Tetragonal Ba2Y2Si2O from first principles

This crystal was modelled from Ba2Y2Ge2O (I4/mmm; itself a constructed crystal) by replacing Ge by Si.

Method
We optimised the atoms and lattice with plane-wave r2SCAN in VASP, keeping the symmetry. For comparison we relaxed it with PBEsol (VASP), the machine-learned potential MACE-MPA-0+D3(BJ) and rMS-RPBEl (VASP).

Computing times, on virtual CPUs of a shared AMD EPYC server
Method | k-points | One run
r2SCAN (VASP) | 5×5×5 | 2.7 min on 1 CPU
PBEsol (VASP) | 5×5×5 | 80 s on 1 CPU
rMS-RPBEl (VASP) | 5×5×5 | 2.6 min on 1 CPU
HSE06 (VASP) | 3×3×3 | 2.7 min on 8 CPUs
MACE-MPA-0+D3(BJ) | n/a | under 1 s on 1 CPU
One run is the wall time to compute the 7-atom cell from scratch, at fixed geometry with those k-points, plus any analysis of its bands, orbitals and charges, which differs between methods. Semilocal runs correct the energies, forces and stresses of HSE06 (VASP) for a coarse k-mesh, and a single run's time leaves them out.

rMS-RPBEl is a regularised meta-GGA “made simple”, meant for molecules on metals.

Structure
data_Ba2Y2Si2O
_symmetry_space_group_name_H-M 'I4/mmm'
_symmetry_Int_Tables_number 139
_cell_length_a 4.691
_cell_length_b 4.691
_cell_length_c 17.407
_cell_angle_alpha 90
_cell_angle_beta 90
_cell_angle_gamma 90
loop_
_atom_site_label
_atom_site_fract_x
_atom_site_fract_y
_atom_site_fract_z
O1 0 0 0
Si1 0 0 0.3848
Y1 0 0.5 0
Ba1 0 0 0.174

Ba has 1 O at 3.03 and 5 Si at 3.47 to 3.67 Å; Y has 2 O at 2.35 and 4 Si at 3.09 Å.

Stability
At 0 K, MACE-MPA-0+D3(BJ) finds no imaginary vibration in a supercell of 28 atoms.

Properties
Method | Formation energy (eV/atom) | Volume per atom (Å³) | Bulk modulus (GPa)
r2SCAN | −1.445 | 27.36 | n/a
PBEsol | −1.333 | 26.25 | n/a
MACE-MPA-0+D3(BJ) | −1.333 | 26.55 | 58
rMS-RPBEl | −1.251 | 27.96 | n/a

It has no band gap in r2SCAN. It has none in HSE06 either. mBJ in the program VASP has no result, as it failed a test of convergence.